Relaxed surfaces of Cu2CdGeSeS3 (Pmn21)

Miller indices refer to the conventional cell with roughly a = 7.8 Å, b = 6.7 Å, c = 6.4 Å. A slab's termination, or an adsorbate's site, needn't be the most stable one. Unless it was free, the lattice is the bulk crystal's, which may come from another functional.

A (010) slab (4 Cd, 8 Cu, 4 Ge, 12 S and 4 Se atoms), relaxed in r2SCAN:
32
Lattice="6.4008 0 0 0 7.7998 0 0 0 25.5144" pbc="T T F"
S 4.077 1.787 7.16
S 4.077 6.013 7.16
Se 0.949 0 7.924
Cu 6.141 2.013 7.871
Cu 6.141 5.786 7.871
Ge 3.325 0 8.272
Cd 3.311 3.9 8.342
S 0.725 3.9 8.495
Cd 0.021 0 10.448
S 3.856 0 10.481
Ge 0.099 3.9 10.672
Se 4.134 3.9 10.852
Cu 3.17 1.832 11.665
S 0.894 2.083 11.732
S 0.894 5.717 11.732
Cu 3.17 5.968 11.665
S 4.094 1.817 13.783
Cu 6.371 2.068 13.849
Cu 6.371 5.732 13.849
S 4.094 5.983 13.783
Se 0.934 0 14.663
Ge 3.3 0 14.843
S 0.655 3.9 15.033
Cd 3.221 3.9 15.066
S 3.925 0 17.019
Cd 0.111 0 17.173
Ge 0.125 3.9 17.243
Cu 2.941 1.886 17.644
Se 4.149 3.9 17.59
Cu 2.941 5.913 17.644
S 0.877 2.113 18.355
S 0.877 5.687 18.355

A (110) slab (6 Cd, 12 Cu, 6 Ge, 18 S and 6 Se atoms), relaxed in r2SCAN:
48
Lattice="6.4008 0 0 0 10.2102 0 0 0 28.6707" pbc="T T F"
S 0.603 2.422 7.183
S 4.147 10.03 7.743
Cd 2.94 1.965 7.824
Cu 6.212 0.554 8.081
S 0.795 5.851 8.467
Ge 0.113 3.803 8.893
Se 4.126 3.957 8.959
Cu 2.861 5.961 9.13
Se 0.964 9.28 9.502
Ge 3.334 9.44 9.747
S 4.189 7.4 10.117
Cu 0.085 7.103 10.21
Cu 3.17 2.885 10.923
S 0.888 3.081 10.899
Cd 0.026 0.706 11.374
S 3.865 0.722 11.358
S 0.69 6.543 12.329
Cd 3.238 6.485 12.327
Cu 6.37 4.383 12.556
S 4.107 4.111 12.675
Cu 3.184 0.041 13.431
S 0.909 10.07 13.634
Ge 0.111 7.988 13.968
Se 4.145 8.144 14.147
Se 0.945 3.339 14.523
Ge 3.311 3.495 14.703
S 4.109 1.413 15.037
Cu 6.384 1.231 15.24
S 0.906 7.372 15.995
Cu 3.17 7.1 16.115
S 3.89 4.94 16.342
Cd 0.038 4.997 16.344
S 0.664 0.55 17.312
Cd 3.226 0.567 17.297
Cu 6.37 8.597 17.748
S 4.089 8.402 17.772
Cu 3.286 4.379 18.461
S 0.989 4.083 18.554
Ge 0.134 2.042 18.924
Se 4.165 2.202 19.169
Cu 6.061 5.521 19.54
Se 0.925 7.526 19.711
Ge 3.314 7.679 19.778
S 3.995 5.632 20.203
Cu 3.011 0.719 20.59
Cd 6.14 9.518 20.847
S 0.946 1.452 20.928
S 3.804 9.06 21.488
